Relaxed surfaces of TaNb4Sb4 (I4/m)

Miller indices refer to the conventional cell with roughly a = 10.4 Å, c = 3.6 Å. A slab's termination, or an adsorbate's site, needn't be the most stable one. Unless it was free, the lattice is the bulk crystal's, which may come from another functional.

A (110) slab (8 Nb, 8 Sb and 2 Ta atoms), relaxed in r2SCAN:
18
Lattice="3.5714 0 0 1.7857 7.3379 0 0 0 27.3083" pbc="T T F"
Sb 1.785 5.557 7.425
Nb 1.786 0.345 7.94
Sb 3.571 2.494 8.144
Nb 3.571 4.873 9.562
Ta 1.785 7.256 9.994
Nb 1.785 2.299 10.386
Sb 1.785 4.745 11.756
Nb 3.571 6.831 12.296
Sb 3.571 1.693 12.48
Sb 3.572 5.645 14.828
Nb 3.572 0.507 15.012
Sb 1.786 2.593 15.552
Nb 1.786 5.039 16.922
Ta 1.786 0.082 17.314
Nb 3.572 2.465 17.746
Sb 3.572 4.844 19.164
Nb 1.786 6.993 19.368
Sb 1.786 1.781 19.883
